Relaxed structures from a DFT study of these cases:
- triisobutylaluminium adsorbed on bare Ru(0001)
- the reaction Al(iBu)3 → AlC4H9* + C4H9* + C4H9* (in which further bonds part too; Al(iBu)3 = triisobutylaluminium) on bare Ru(0001)
- the reaction Al(iBu)3 → C12H26Al* + H* (by C-H scission; Al(iBu)3 = triisobutylaluminium) on bare Ru(0001)

They can include metastable forms and reference structures, such as a clean host or a free molecule. Learned potentials proposed many of the starting structures, and made any amorphous part.

A slab (AlC12H27Ru100), relaxed in r2SCAN+rVV10 with the first 50 atoms held:
140
Lattice="13.485 0 0 -6.7425 11.6784 0 0 0 30" pbc="T T F"
Ru 0 1.557 6
Ru 2.697 1.557 6
Ru 5.394 1.557 6
Ru 8.091 1.557 6
Ru 10.788 1.557 6
Ru -1.348 3.893 6
Ru 1.348 3.893 6
Ru 4.045 3.893 6
Ru 6.742 3.893 6
Ru 9.44 3.893 6
Ru -2.697 6.228 6
Ru 0 6.228 6
Ru 2.697 6.228 6
Ru 5.394 6.228 6
Ru 8.091 6.228 6
Ru -4.045 8.564 6
Ru -1.348 8.564 6
Ru 1.348 8.564 6
Ru 4.045 8.564 6
Ru 6.742 8.564 6
Ru -5.394 10.9 6
Ru -2.697 10.9 6
Ru 0 10.9 6
Ru 2.697 10.9 6
Ru 5.394 10.9 6
Ru 1.348 0.779 8.126
Ru 4.045 0.779 8.126
Ru 6.742 0.779 8.126
Ru 9.44 0.779 8.126
Ru 12.136 0.779 8.126
Ru 0 3.114 8.126
Ru 2.697 3.114 8.126
Ru 5.394 3.114 8.126
Ru 8.091 3.114 8.126
Ru 10.788 3.114 8.126
Ru -1.348 5.45 8.126
Ru 1.348 5.45 8.126
Ru 4.045 5.45 8.126
Ru 6.742 5.45 8.126
Ru 9.44 5.45 8.126
Ru -2.697 7.786 8.126
Ru 0 7.786 8.126
Ru 2.697 7.786 8.126
Ru 5.394 7.786 8.126
Ru 8.091 7.786 8.126
Ru -4.045 10.121 8.126
Ru -1.348 10.121 8.126
Ru 1.348 10.121 8.126
Ru 4.045 10.121 8.126
Ru 6.742 10.121 8.126
Ru 5.387 1.557 10.234
Ru 8.101 1.553 10.234
Ru 6.742 3.898 10.247
Ru 9.442 3.899 10.245
Ru 8.088 6.226 10.25
Ru -4.045 8.565 10.245
Ru -1.343 8.565 10.244
Ru 4.045 8.561 10.244
Ru 6.74 8.563 10.247
Ru -0.002 1.556 10.252
Ru 2.697 1.559 10.253
Ru 10.793 1.559 10.25
Ru -1.349 3.894 10.254
Ru 1.353 3.891 10.253
Ru 4.044 3.895 10.25
Ru -2.701 6.228 10.251
Ru 0.003 6.221 10.254
Ru 2.698 6.23 10.258
Ru 5.396 6.23 10.255
Ru 1.341 8.577 10.267
Ru -5.394 10.896 10.262
Ru -2.693 10.905 10.262
Ru -0.002 10.902 10.271
Ru 2.686 10.906 10.252
Ru 5.401 10.901 10.258
Ru 1.344 0.781 12.302
Ru 4.035 0.798 12.307
Ru 9.44 0.822 12.295
Ru 12.159 0.797 12.294
Ru 6.745 0.866 12.285
Ru 0 3.115 12.302
Ru 2.698 3.117 12.301
Ru 5.403 3.115 12.302
Ru 8.092 3.114 12.294
Ru 10.783 3.119 12.301
Ru -1.351 5.422 12.291
Ru 1.36 5.436 12.298
Ru 4.047 5.449 12.308
Ru 9.434 5.447 12.304
Ru 6.742 5.452 12.302
Ru 0.001 7.744 12.304
Ru 2.701 7.745 12.29
Ru -2.724 7.754 12.28
Ru 5.404 7.772 12.298
Ru 8.084 7.785 12.301
Ru -4.084 10.136 12.292
Ru 4.062 10.126 12.299
Ru 6.757 10.116 12.305
Ru -1.379 10.088 12.386
Ru 1.408 10.123 12.435
H -2.576 9.209 14.216
H 4.097 10.114 14.204
Al -0.096 11.069 14.339
H 0.107 7.687 14.469
H 1.92 8.669 14.594
C 1.931 9.769 14.579
C -1.753 9.756 14.727
H 9.645 0.686 14.75
H 3.999 0.936 14.826
H -1.481 6.91 14.761
H 5.984 2.389 14.9
C 3.319 10.234 15.028
C -0.681 7.497 15.228
H -2.288 10.578 15.216
C 10.132 0.006 15.466
H 1.283 9.993 15.461
H 11.168 0.333 15.573
C 4.236 1.507 15.74
H 3.618 2.407 15.706
H 3.938 8.276 15.739
C 5.716 1.849 15.827
C -1.229 8.786 15.809
C 6.613 0.602 15.919
H -0.202 6.866 15.982
H 7.639 0.936 16.1
C 3.881 9.305 16.104
H -3.188 7.983 16.253
H 9.63 0.131 16.43
H -0.43 9.27 16.389
H 4.881 9.618 16.409
H 3.917 0.902 16.596
H 6.32 0.026 16.811
C -2.364 8.467 16.786
H 5.365 3.706 16.905
C 5.972 2.801 16.993
H 7.022 3.099 17.03
H 3.23 9.324 16.984
H -2.75 9.377 17.251
H -2.025 7.795 17.577
H 5.726 2.32 17.945

A slab (AlC12H27Ru100), relaxed in r2SCAN+rVV10 with the first 50 atoms held:
140
Lattice="13.485 0 0 -6.7425 11.6784 0 0 0 30" pbc="T T F"
Ru 0 1.557 6
Ru 2.697 1.557 6
Ru 5.394 1.557 6
Ru 8.091 1.557 6
Ru 10.788 1.557 6
Ru -1.348 3.893 6
Ru 1.348 3.893 6
Ru 4.045 3.893 6
Ru 6.742 3.893 6
Ru 9.44 3.893 6
Ru -2.697 6.228 6
Ru 0 6.228 6
Ru 2.697 6.228 6
Ru 5.394 6.228 6
Ru 8.091 6.228 6
Ru -4.045 8.564 6
Ru -1.348 8.564 6
Ru 1.348 8.564 6
Ru 4.045 8.564 6
Ru 6.742 8.564 6
Ru -5.394 10.9 6
Ru -2.697 10.9 6
Ru 0 10.9 6
Ru 2.697 10.9 6
Ru 5.394 10.9 6
Ru 1.348 0.779 8.126
Ru 4.045 0.779 8.126
Ru 6.742 0.779 8.126
Ru 9.44 0.779 8.126
Ru 12.136 0.779 8.126
Ru 0 3.114 8.126
Ru 2.697 3.114 8.126
Ru 5.394 3.114 8.126
Ru 8.091 3.114 8.126
Ru 10.788 3.114 8.126
Ru -1.348 5.45 8.126
Ru 1.348 5.45 8.126
Ru 4.045 5.45 8.126
Ru 6.742 5.45 8.126
Ru 9.44 5.45 8.126
Ru -2.697 7.786 8.126
Ru 0 7.786 8.126
Ru 2.697 7.786 8.126
Ru 5.394 7.786 8.126
Ru 8.091 7.786 8.126
Ru -4.045 10.121 8.126
Ru -1.348 10.121 8.126
Ru 1.348 10.121 8.126
Ru 4.045 10.121 8.126
Ru 6.742 10.121 8.126
Ru 4.047 3.895 10.247
Ru -2.698 6.23 10.241
Ru 2.697 6.227 10.247
Ru 5.392 6.23 10.249
Ru -4.043 8.565 10.248
Ru -1.351 8.567 10.247
Ru 6.744 8.562 10.249
Ru -5.396 10.898 10.243
Ru -2.697 10.899 10.245
Ru 0 10.9 10.242
Ru 5.39 10.9 10.247
Ru -0.007 1.563 10.254
Ru 2.699 1.555 10.257
Ru 5.389 1.558 10.255
Ru 8.093 1.561 10.256
Ru 10.79 1.557 10.315
Ru -1.345 3.892 10.252
Ru 1.346 3.892 10.254
Ru 6.745 3.89 10.254
Ru 9.435 3.886 10.253
Ru 0.003 6.233 10.253
Ru 8.093 6.23 10.253
Ru 1.346 8.565 10.254
Ru 4.044 8.562 10.252
Ru 2.704 10.901 10.259
Ru 1.389 0.797 12.289
Ru 4.036 0.772 12.3
Ru 6.695 0.787 12.299
Ru 0.043 3.141 12.297
Ru 2.698 3.114 12.3
Ru 5.387 3.127 12.297
Ru 8.049 3.142 12.299
Ru -1.32 5.489 12.293
Ru 1.359 5.452 12.297
Ru 4.044 5.451 12.301
Ru 6.742 5.452 12.3
Ru 9.398 5.483 12.288
Ru -2.704 7.797 12.296
Ru 0 7.799 12.299
Ru 2.691 7.781 12.299
Ru 5.395 7.766 12.29
Ru 8.097 7.789 12.302
Ru -4.043 10.121 12.3
Ru -1.356 10.113 12.298
Ru 1.338 10.074 12.289
Ru 4.039 10.075 12.298
Ru 6.765 10.082 12.284
Ru 9.375 0.748 12.381
Ru 12.198 0.737 12.375
Ru 10.791 3.196 12.375
H 8.493 0.067 14.087
H 10.676 4.324 14.075
H 13.355 0.114 14.192
Al 10.827 1.565 14.354
H 6.318 0.841 14.596
H -1.179 5.928 14.618
H 4.202 10.043 14.725
C 12.583 0.615 14.827
H 5.87 9.455 14.846
C 9.11 0.628 14.861
C 10.885 3.522 14.855
H -0.451 3.608 15.05
H -0.344 1.469 15.228
H 8.061 2.497 15.159
C 5.062 9.942 15.41
H 9.988 3.66 15.475
H 2.689 11.45 15.467
C 6.711 0.92 15.627
C 8.115 1.507 15.641
C -1.333 3.982 15.597
C -1.222 5.5 15.636
C 5.529 11.28 15.954
H -0.042 11.588 16.048
H -0.315 5.831 16.147
H -2.092 5.946 16.127
H 6 1.543 16.175
H 4.756 9.257 16.205
H -5.892 10.693 16.221
H 11.473 0.004 16.596
C 6.771 11.088 16.825
H 12.1 2.334 17.039
C -1.298 3.423 17.018
C 8.591 1.688 17.08
H 9.604 2.095 17.129
H 0.355 0.355 17.262
H -0.368 3.696 17.521
H 8.596 0.724 17.598
H 7.93 2.361 17.631
H -2.127 3.832 17.604
H 6.575 10.384 17.639

A slab (AlC12H27Ru100), relaxed in r2SCAN+rVV10 with the first 50 atoms held:
140
Lattice="13.485 0 0 -6.7425 11.6784 0 0 0 30" pbc="T T F"
Ru 0 1.557 6
Ru 2.697 1.557 6
Ru 5.394 1.557 6
Ru 8.091 1.557 6
Ru 10.788 1.557 6
Ru -1.348 3.893 6
Ru 1.348 3.893 6
Ru 4.045 3.893 6
Ru 6.742 3.893 6
Ru 9.44 3.893 6
Ru -2.697 6.228 6
Ru 0 6.228 6
Ru 2.697 6.228 6
Ru 5.394 6.228 6
Ru 8.091 6.228 6
Ru -4.045 8.564 6
Ru -1.348 8.564 6
Ru 1.348 8.564 6
Ru 4.045 8.564 6
Ru 6.742 8.564 6
Ru -5.394 10.9 6
Ru -2.697 10.9 6
Ru 0 10.9 6
Ru 2.697 10.9 6
Ru 5.394 10.9 6
Ru 1.348 0.779 8.126
Ru 4.045 0.779 8.126
Ru 6.742 0.779 8.126
Ru 9.44 0.779 8.126
Ru 12.136 0.779 8.126
Ru 0 3.114 8.126
Ru 2.697 3.114 8.126
Ru 5.394 3.114 8.126
Ru 8.091 3.114 8.126
Ru 10.788 3.114 8.126
Ru -1.348 5.45 8.126
Ru 1.348 5.45 8.126
Ru 4.045 5.45 8.126
Ru 6.742 5.45 8.126
Ru 9.44 5.45 8.126
Ru -2.697 7.786 8.126
Ru 0 7.786 8.126
Ru 2.697 7.786 8.126
Ru 5.394 7.786 8.126
Ru 8.091 7.786 8.126
Ru -4.045 10.121 8.126
Ru -1.348 10.121 8.126
Ru 1.348 10.121 8.126
Ru 4.045 10.121 8.126
Ru 6.742 10.121 8.126
Ru 10.788 1.559 10.247
Ru -1.353 3.893 10.25
Ru 4.044 3.894 10.239
Ru 9.44 3.892 10.246
Ru -2.697 6.231 10.248
Ru 2.697 6.231 10.246
Ru 5.392 6.23 10.245
Ru 6.74 8.566 10.24
Ru 0.001 1.555 10.253
Ru 2.696 1.551 10.251
Ru 5.395 1.555 10.252
Ru 8.09 1.557 10.253
Ru 1.349 3.896 10.256
Ru 6.744 3.898 10.255
Ru 0.002 6.223 10.252
Ru 8.086 6.225 10.254
Ru -4.038 8.562 10.259
Ru -1.354 8.564 10.25
Ru 1.347 8.562 10.251
Ru 4.044 8.561 10.251
Ru -5.389 10.902 10.252
Ru -2.696 10.9 10.315
Ru -0.006 10.905 10.252
Ru 2.698 10.899 10.253
Ru 5.394 10.899 10.255
Ru 1.301 0.804 12.294
Ru 6.785 0.814 12.293
Ru 9.439 0.779 12.298
Ru 12.134 0.781 12.3
Ru -0.002 3.116 12.3
Ru 2.657 3.146 12.288
Ru 5.424 3.149 12.289
Ru 8.098 3.118 12.299
Ru 10.784 3.117 12.301
Ru -1.359 5.424 12.288
Ru 1.36 5.441 12.298
Ru 9.442 5.446 12.298
Ru 4.04 5.462 12.298
Ru 6.737 5.453 12.298
Ru -2.713 7.744 12.291
Ru 0.012 7.746 12.308
Ru 8.076 7.741 12.295
Ru 2.71 7.785 12.299
Ru 5.384 7.784 12.299
Ru 1.4 10.147 12.29
Ru 4.048 10.114 12.304
Ru 6.697 10.138 12.29
Ru 4.045 0.853 12.378
Ru -4.106 10.085 12.381
Ru -1.287 10.094 12.372
H -0.071 9.88 14.014
H 3.83 2.017 14.064
H -5.142 9.647 14.058
Al -2.675 10.903 14.384
H 0.166 7.544 14.481
H -1.612 7.431 14.726
C 4.026 1.208 14.836
H 5.285 3.71 14.792
H 7.848 7.455 14.787
C -0.836 10.135 14.822
C -4.416 10 14.863
H 6.145 1.438 15.179
C -0.661 7.639 15.226
H -0.394 11.07 15.189
H -5.016 10.805 15.311
H 3.083 1.27 15.4
H -3.422 8.203 15.543
C 5.206 1.722 15.68
C 5.202 3.243 15.786
C 7.973 7.901 15.788
C -4.289 8.809 15.833
H 1.546 9.178 15.806
H -0.479 6.836 15.944
C -0.612 9.016 15.858
H 7.06 8.461 16.011
H 4.27 3.602 16.233
H 6.042 3.609 16.381
H 8.058 7.071 16.494
C 0.739 9.222 16.546
H -1.397 9.059 16.623
H 5.221 0.006 17.039
H 0.789 10.196 17.037
C 5.182 1.098 17.074
H 0.923 8.45 17.297
C -4.072 9.332 17.251
H -3.238 10.037 17.306
H 4.265 1.38 17.599
H -4.966 9.859 17.598
H 6.03 1.442 17.671
H -3.872 8.515 17.948

A slab (AlC12H27Ru100), relaxed in r2SCAN+rVV10 with the first 50 atoms held:
140
Lattice="13.485 0 0 -6.7425 11.6784 0 0 0 30" pbc="T T F"
Ru 0 1.557 6
Ru 2.697 1.557 6
Ru 5.394 1.557 6
Ru 8.091 1.557 6
Ru 10.788 1.557 6
Ru -1.348 3.893 6
Ru 1.348 3.893 6
Ru 4.045 3.893 6
Ru 6.742 3.893 6
Ru 9.44 3.893 6
Ru -2.697 6.228 6
Ru 0 6.228 6
Ru 2.697 6.228 6
Ru 5.394 6.228 6
Ru 8.091 6.228 6
Ru -4.045 8.564 6
Ru -1.348 8.564 6
Ru 1.348 8.564 6
Ru 4.045 8.564 6
Ru 6.742 8.564 6
Ru -5.394 10.9 6
Ru -2.697 10.9 6
Ru 0 10.9 6
Ru 2.697 10.9 6
Ru 5.394 10.9 6
Ru 1.348 0.779 8.126
Ru 4.045 0.779 8.126
Ru 6.742 0.779 8.126
Ru 9.44 0.779 8.126
Ru 12.136 0.779 8.126
Ru 0 3.114 8.126
Ru 2.697 3.114 8.126
Ru 5.394 3.114 8.126
Ru 8.091 3.114 8.126
Ru 10.788 3.114 8.126
Ru -1.348 5.45 8.126
Ru 1.348 5.45 8.126
Ru 4.045 5.45 8.126
Ru 6.742 5.45 8.126
Ru 9.44 5.45 8.126
Ru -2.697 7.786 8.126
Ru 0 7.786 8.126
Ru 2.697 7.786 8.126
Ru 5.394 7.786 8.126
Ru 8.091 7.786 8.126
Ru -4.045 10.121 8.126
Ru -1.348 10.121 8.126
Ru 1.348 10.121 8.126
Ru 4.045 10.121 8.126
Ru 6.742 10.121 8.126
Ru 2.694 1.557 10.249
Ru 8.09 1.556 10.247
Ru 4.052 3.897 10.222
Ru 6.745 3.894 10.248
Ru -0.002 6.225 10.248
Ru -1.35 8.566 10.247
Ru 1.351 8.564 10.249
Ru -5.4 10.909 10.243
Ru -2.694 10.897 10.242
Ru 0.007 1.558 10.273
Ru 5.396 1.557 10.252
Ru 10.789 1.551 10.253
Ru -1.351 3.894 10.257
Ru 1.346 3.889 10.256
Ru 9.433 3.893 10.253
Ru -2.696 6.23 10.257
Ru 2.695 6.231 10.257
Ru 5.393 6.228 10.255
Ru 8.087 6.23 10.255
Ru -4.047 8.56 10.257
Ru 4.04 8.559 10.252
Ru 6.737 8.566 10.257
Ru -0.002 10.896 10.251
Ru 2.691 10.898 10.251
Ru 5.395 10.906 10.257
Ru 4.084 0.786 12.291
Ru 6.742 0.78 12.3
Ru 9.431 0.758 12.298
Ru 12.096 0.752 12.297
Ru 2.741 3.123 12.271
Ru 5.399 3.107 12.29
Ru 8.07 3.114 12.297
Ru 10.742 3.12 12.298
Ru 4.046 5.437 12.31
Ru 6.743 5.45 12.302
Ru -1.368 5.49 12.295
Ru 1.348 5.474 12.302
Ru 9.426 5.462 12.298
Ru -2.689 7.775 12.303
Ru -0.007 7.788 12.3
Ru 2.692 7.79 12.303
Ru 5.388 7.791 12.306
Ru 8.083 7.768 12.299
Ru -4.045 10.106 12.301
Ru -1.33 10.113 12.295
Ru 1.344 10.119 12.303
Ru 4.04 10.118 12.304
Ru 6.714 10.089 12.289
Ru 1.381 0.748 12.429
Ru -0.04 3.129 12.392
H -0.996 3.739 14.13
H -4.078 10.116 14.221
Al 1.497 2.446 14.398
H 10.328 2.935 14.52
H 3.686 4.795 14.479
C 1.331 0.174 14.601
H -6.406 11.385 14.614
H 4.099 0.463 14.79
C -0.389 3.106 14.842
H 12.068 1.199 14.933
H 1.358 5.478 14.861
C -4.366 10.829 15.057
H 1.234 0.836 15.503
C 12.109 2.139 15.515
C 10.7 2.716 15.541
H -0.078 3.893 15.543
C 3.278 4.669 15.516
C -3.068 11.453 15.535
H 3.765 2.578 15.619
H 2.437 6.672 15.577
C 2.865 3.198 15.663
C 2.111 5.632 15.652
H 7.659 9.358 15.701
H -2.315 10.688 15.732
H 9.977 2.024 15.979
H 10.673 3.662 16.091
C -4.95 9.877 16.099
H 5.276 4.386 16.308
H 4.739 6.072 16.297
H -4.214 9.129 16.401
H 3.506 0.344 16.454
C 4.415 5.041 16.461
H 1.602 5.498 16.613
H 2.45 3.064 16.678
C -0.948 1.808 16.945
H 0.062 1.398 17.002
H -5.256 10.439 16.987
H 11.858 1.083 17.396
H 4.096 4.944 17.503
H -0.967 2.714 17.558

A slab (AlC12H27Ru100), relaxed in r2SCAN+rVV10 with the first 50 atoms held:
140
Lattice="13.485 0 0 -6.7425 11.6784 0 0 0 30" pbc="T T F"
Ru 0 1.557 6
Ru 2.697 1.557 6
Ru 5.394 1.557 6
Ru 8.091 1.557 6
Ru 10.788 1.557 6
Ru -1.348 3.893 6
Ru 1.348 3.893 6
Ru 4.045 3.893 6
Ru 6.742 3.893 6
Ru 9.44 3.893 6
Ru -2.697 6.228 6
Ru 0 6.228 6
Ru 2.697 6.228 6
Ru 5.394 6.228 6
Ru 8.091 6.228 6
Ru -4.045 8.564 6
Ru -1.348 8.564 6
Ru 1.348 8.564 6
Ru 4.045 8.564 6
Ru 6.742 8.564 6
Ru -5.394 10.9 6
Ru -2.697 10.9 6
Ru 0 10.9 6
Ru 2.697 10.9 6
Ru 5.394 10.9 6
Ru 1.348 0.779 8.126
Ru 4.045 0.779 8.126
Ru 6.742 0.779 8.126
Ru 9.44 0.779 8.126
Ru 12.136 0.779 8.126
Ru 0 3.114 8.126
Ru 2.697 3.114 8.126
Ru 5.394 3.114 8.126
Ru 8.091 3.114 8.126
Ru 10.788 3.114 8.126
Ru -1.348 5.45 8.126
Ru 1.348 5.45 8.126
Ru 4.045 5.45 8.126
Ru 6.742 5.45 8.126
Ru 9.44 5.45 8.126
Ru -2.697 7.786 8.126
Ru 0 7.786 8.126
Ru 2.697 7.786 8.126
Ru 5.394 7.786 8.126
Ru 8.091 7.786 8.126
Ru -4.045 10.121 8.126
Ru -1.348 10.121 8.126
Ru 1.348 10.121 8.126
Ru 4.045 10.121 8.126
Ru 6.742 10.121 8.126
Ru 2.684 1.556 10.247
Ru 10.782 1.557 10.249
Ru -2.696 6.231 10.248
Ru -0.002 6.235 10.249
Ru 8.09 6.226 10.247
Ru 6.743 8.556 10.224
Ru -2.694 10.899 10.243
Ru -0.002 10.901 10.247
Ru 2.697 10.903 10.249
Ru 0.006 1.55 10.266
Ru 5.396 1.561 10.259
Ru 8.089 1.555 10.255
Ru -1.345 3.894 10.251
Ru 1.345 3.89 10.257
Ru 4.042 3.896 10.257
Ru 6.739 3.897 10.256
Ru 9.439 3.898 10.252
Ru 2.699 6.236 10.251
Ru 5.394 6.229 10.257
Ru -4.044 8.561 10.253
Ru -1.346 8.566 10.251
Ru 1.35 8.561 10.25
Ru 4.043 8.566 10.255
Ru -5.395 10.904 10.252
Ru 5.396 10.905 10.263
Ru 4.058 0.786 12.303
Ru 6.757 0.778 12.302
Ru 9.402 0.767 12.296
Ru 5.405 3.129 12.3
Ru 8.076 3.12 12.299
Ru 0.016 3.165 12.287
Ru 2.708 3.155 12.291
Ru 10.752 3.153 12.289
Ru 4.037 5.449 12.306
Ru 6.744 5.448 12.303
Ru -1.341 5.454 12.303
Ru 1.348 5.458 12.304
Ru 9.439 5.463 12.3
Ru -2.698 7.785 12.3
Ru 0.001 7.789 12.303
Ru 2.691 7.789 12.302
Ru 5.405 7.793 12.313
Ru 8.102 7.782 12.289
Ru -4.032 10.084 12.291
Ru -1.331 10.109 12.294
Ru 1.342 10.126 12.302
Ru 4.021 10.118 12.303
Ru 6.756 10.082 12.273
Ru 1.387 0.757 12.447
Ru 12.102 0.796 12.376
H 11.698 1.961 13.963
H 4.02 0.8 14.223
H 5.752 8.369 14.371
Al 6.642 11.471 14.418
C 1.848 1.035 14.636
H 1.725 2.126 14.682
H -3.724 10.192 14.748
C 12.123 1.344 14.829
H 9.734 2.771 14.88
H 4.01 10.005 14.962
C 3.269 0.658 15.064
H -0.639 2.085 15.209
C 5.699 8.723 15.439
H 7.737 9.395 15.43
H 10.28 0.421 15.456
H 1.245 0.728 15.533
H 3.554 8.398 15.528
C -3.341 10.891 15.506
C 6.745 9.832 15.59
C 4.278 9.205 15.668
H -2.297 10.627 15.687
C 10.946 1.219 15.809
H 3.79 2.65 15.752
C 10.141 2.515 15.867
C 3.799 1.622 16.124
H 5.303 6.699 16.114
H 7.021 7.12 16.056
H 10.774 3.348 16.19
C 6.025 7.502 16.291
H 4.823 1.368 16.405
H -3.909 10.723 16.426
H 9.298 2.435 16.558
H 6.736 10.168 16.639
H 4.157 9.605 16.679
H 3.172 1.573 17.019
C 11.449 0.865 17.206
H 5.267 11.609 17.215
H 6 7.759 17.354
H 12.106 1.657 17.58
H 10.617 0.768 17.907

A slab (AlC12H27Ru100), relaxed in r2SCAN+rVV10 with the first 50 atoms held:
140
Lattice="13.485 0 0 -6.7425 11.6784 0 0 0 30" pbc="T T F"
Ru 0 1.557 6
Ru 2.697 1.557 6
Ru 5.394 1.557 6
Ru 8.091 1.557 6
Ru 10.788 1.557 6
Ru -1.348 3.893 6
Ru 1.348 3.893 6
Ru 4.045 3.893 6
Ru 6.742 3.893 6
Ru 9.44 3.893 6
Ru -2.697 6.228 6
Ru 0 6.228 6
Ru 2.697 6.228 6
Ru 5.394 6.228 6
Ru 8.091 6.228 6
Ru -4.045 8.564 6
Ru -1.348 8.564 6
Ru 1.348 8.564 6
Ru 4.045 8.564 6
Ru 6.742 8.564 6
Ru -5.394 10.9 6
Ru -2.697 10.9 6
Ru 0 10.9 6
Ru 2.697 10.9 6
Ru 5.394 10.9 6
Ru 1.348 0.779 8.126
Ru 4.045 0.779 8.126
Ru 6.742 0.779 8.126
Ru 9.44 0.779 8.126
Ru 12.136 0.779 8.126
Ru 0 3.114 8.126
Ru 2.697 3.114 8.126
Ru 5.394 3.114 8.126
Ru 8.091 3.114 8.126
Ru 10.788 3.114 8.126
Ru -1.348 5.45 8.126
Ru 1.348 5.45 8.126
Ru 4.045 5.45 8.126
Ru 6.742 5.45 8.126
Ru 9.44 5.45 8.126
Ru -2.697 7.786 8.126
Ru 0 7.786 8.126
Ru 2.697 7.786 8.126
Ru 5.394 7.786 8.126
Ru 8.091 7.786 8.126
Ru -4.045 10.121 8.126
Ru -1.348 10.121 8.126
Ru 1.348 10.121 8.126
Ru 4.045 10.121 8.126
Ru 6.742 10.121 8.126
Ru 0.001 1.56 10.244
Ru 8.088 1.557 10.249
Ru -1.352 3.895 10.247
Ru 4.046 3.894 10.248
Ru -2.696 6.234 10.247
Ru -0.001 6.229 10.247
Ru 2.694 6.229 10.25
Ru 5.395 6.225 10.25
Ru 8.092 6.229 10.246
Ru -4.043 8.562 10.249
Ru -1.353 8.564 10.25
Ru 1.35 8.572 10.25
Ru 4.045 8.56 10.246
Ru -5.4 10.896 10.249
Ru -2.696 10.9 10.246
Ru 2.698 1.555 10.255
Ru 5.389 1.557 10.251
Ru 10.788 1.553 10.276
Ru 1.349 3.895 10.251
Ru 6.745 3.893 10.252
Ru 9.442 3.89 10.252
Ru 6.744 8.569 10.25
Ru 0.004 10.896 10.252
Ru 2.702 10.905 10.276
Ru 5.39 10.904 10.276
Ru 1.386 0.78 12.289
Ru 4.037 0.773 12.297
Ru 6.697 0.779 12.299
Ru 2.7 3.117 12.298
Ru 5.386 3.125 12.294
Ru 0.03 3.152 12.287
Ru 8.067 3.154 12.29
Ru 10.787 3.165 12.298
Ru 4.04 5.438 12.294
Ru 6.752 5.443 12.297
Ru -1.348 5.465 12.294
Ru 1.346 5.457 12.301
Ru 9.435 5.455 12.298
Ru 2.668 7.749 12.289
Ru 5.416 7.746 12.294
Ru -2.699 7.787 12.303
Ru 0.002 7.788 12.302
Ru 8.1 7.786 12.297
Ru -4.045 10.122 12.301
Ru -1.354 10.113 12.299
Ru 1.308 10.096 12.297
Ru 6.784 10.1 12.296
Ru 9.379 0.809 12.382
Ru 12.195 0.822 12.374
Ru 4.053 10.046 12.377
H 8.517 1.505 14.085
H 3.901 8.922 14.08
H -0.123 1.417 14.21
Al 4.089 11.674 14.373
H 6.326 0.784 14.624
H 5.494 7.28 14.632
C 12.594 0.917 14.846
H 11.004 3.199 14.782
C 9.127 0.948 14.867
H -0.803 3.749 14.902
C 4.122 9.717 14.861
H 6.269 9.588 15.059
H 13.145 0.049 15.227
H 1.304 10.78 15.18
H 9.458 1.811 15.462
C -1.618 3.274 15.463
H 3.221 9.596 15.478
C 5.459 7.713 15.648
C 5.379 9.233 15.606
C 8.122 0.093 15.657
C 6.728 0.706 15.65
C 12.307 1.919 15.99
H 6.741 1.72 16.062
H 4.58 7.286 16.141
H 6.012 0.102 16.213
H 6.359 7.366 16.162
H 0.897 2.465 16.255
H -1.905 3.954 16.27
H 11.503 1.525 16.63
C 0.072 2.073 16.857
C 5.423 9.794 17.025
H 5.362 10.885 17.042
H 2.866 11.157 17.136
C 1.863 11.588 17.094
H 0.386 1.113 17.272
H 6.346 9.502 17.531
H 8.639 0.876 17.605
H 4.584 9.406 17.61
H -0.105 2.763 17.686
H 1.192 10.935 17.656
